Relaxed surfaces of Rh2NbAl (P4/mmm)

Miller indices refer to the conventional cell with roughly a = 2.9 Å, c = 6.9 Å. A slab's termination, or an adsorbate's site, needn't be the most stable one. Unless it was free, the lattice is the bulk crystal's, which may come from another functional.

A (102) slab (4 Al, 4 Nb and 8 Rh atoms), relaxed in RPBE:
16
Lattice="2.9214 0 0 0 9.1286 0 0 0 21.7322" pbc="T T F"
Al 1.461 1.848 7.441
Rh 0 4.024 7.465
Rh 0 8.765 7.622
Nb 1.461 6.388 7.676
Rh 0 2.017 9.613
Al 1.461 9.02 9.669
Nb 1.461 4.437 9.776
Rh 0 6.878 9.895
Rh 0 0.16 11.837
Nb 1.461 2.601 11.956
Rh 0 5.021 12.119
Al 1.461 7.147 12.063
Nb 1.461 0.65 14.057
Rh 0 7.401 14.11
Rh 0 3.014 14.267
Al 1.461 5.19 14.292

A (102) slab with H added as an adsorbate (8 Al, 1 H, 8 Nb and 16 Rh atoms), relaxed in RPBE with the first 16 atoms held:
33
Lattice="5.8429 0 0 0 9.1286 0 0 0 21.7322" pbc="T T F"
Al 1.461 1.848 6.191
Al 4.382 1.848 6.191
Rh 0 4.024 6.215
Rh 2.921 4.024 6.215
Nb 1.461 6.388 6.426
Nb 4.382 6.388 6.426
Rh 0 8.765 6.372
Rh 2.921 8.765 6.372
Rh 0 2.017 8.363
Rh 2.921 2.017 8.363
Al 1.461 9.02 8.419
Al 4.382 9.02 8.419
Nb 1.461 4.437 8.526
Nb 4.382 4.437 8.526
Rh 0 6.878 8.645
Rh 2.921 6.878 8.645
Rh 0 0.165 10.6
Rh 2.921 0.158 10.577
Nb 1.466 2.6 10.698
Nb 4.377 2.6 10.698
Al 1.459 7.147 10.812
Al 4.384 7.147 10.812
Rh 0 5.002 10.87
Rh 2.921 5.022 10.857
Nb 1.466 0.661 12.822
Nb 4.376 0.66 12.822
Rh 0 7.404 12.853
Rh 2.921 7.416 12.856
Rh 2.922 3.04 12.996
Rh 0 3.08 13.014
Al 1.465 5.215 13.033
Al 4.378 5.215 13.033
H 0 1.604 14.032

A (102) slab with H added as an adsorbate (8 Al, 1 H, 8 Nb and 16 Rh atoms), relaxed in RPBE with the first 16 atoms held:
33
Lattice="5.8429 0 0 0 9.1286 0 0 0 21.7322" pbc="T T F"
Al 1.461 1.848 6.191
Al 4.382 1.848 6.191
Rh 0 4.024 6.215
Rh 2.921 4.024 6.215
Nb 1.461 6.388 6.426
Nb 4.382 6.388 6.426
Rh 0 8.765 6.372
Rh 2.921 8.765 6.372
Rh 0 2.017 8.363
Rh 2.921 2.017 8.363
Al 1.461 9.02 8.419
Al 4.382 9.02 8.419
Nb 1.461 4.437 8.526
Nb 4.382 4.437 8.526
Rh 0 6.878 8.645
Rh 2.921 6.878 8.645
Rh 2.925 0.161 10.588
Rh 5.839 0.161 10.588
Nb 1.461 2.614 10.704
Nb 4.382 2.6 10.696
Al 1.461 7.147 10.813
Al 4.382 7.142 10.807
Rh 0.001 5.01 10.866
Rh 2.921 5.01 10.866
Nb 1.461 0.608 12.796
Nb 4.382 0.68 12.83
Rh 2.93 7.406 12.853
Rh 5.834 7.406 12.853
Al 1.461 5.229 13.027
Al 4.382 5.187 13.033
Rh 0.014 3.038 13.054
Rh 2.907 3.038 13.054
H 1.461 2.32 13.979

A (102) slab with H added as an adsorbate (8 Al, 1 H, 8 Nb and 16 Rh atoms), relaxed in RPBE with the first 16 atoms held:
33
Lattice="5.8429 0 0 0 9.1286 0 0 0 21.7322" pbc="T T F"
Al 1.461 1.848 6.191
Al 4.382 1.848 6.191
Rh 0 4.024 6.215
Rh 2.921 4.024 6.215
Nb 1.461 6.388 6.426
Nb 4.382 6.388 6.426
Rh 0 8.765 6.372
Rh 2.921 8.765 6.372
Rh 0 2.017 8.363
Rh 2.921 2.017 8.363
Al 1.461 9.02 8.419
Al 4.382 9.02 8.419
Nb 1.461 4.437 8.526
Nb 4.382 4.437 8.526
Rh 0 6.878 8.645
Rh 2.921 6.878 8.645
Rh 0 0.166 10.593
Rh 2.921 0.17 10.597
Nb 1.454 2.615 10.702
Nb 4.388 2.615 10.702
Al 1.467 7.157 10.815
Al 4.376 7.157 10.815
Rh 0 5.04 10.883
Rh 2.921 5.015 10.859
Nb 1.463 0.642 12.836
Nb 4.379 0.642 12.836
Rh 0 7.305 12.869
Rh 2.921 7.364 12.862
Rh 0 3.006 13.018
Rh 2.921 2.995 13.007
Al 1.466 5.165 13.038
Al 4.377 5.165 13.038
H 0 8.758 13.947
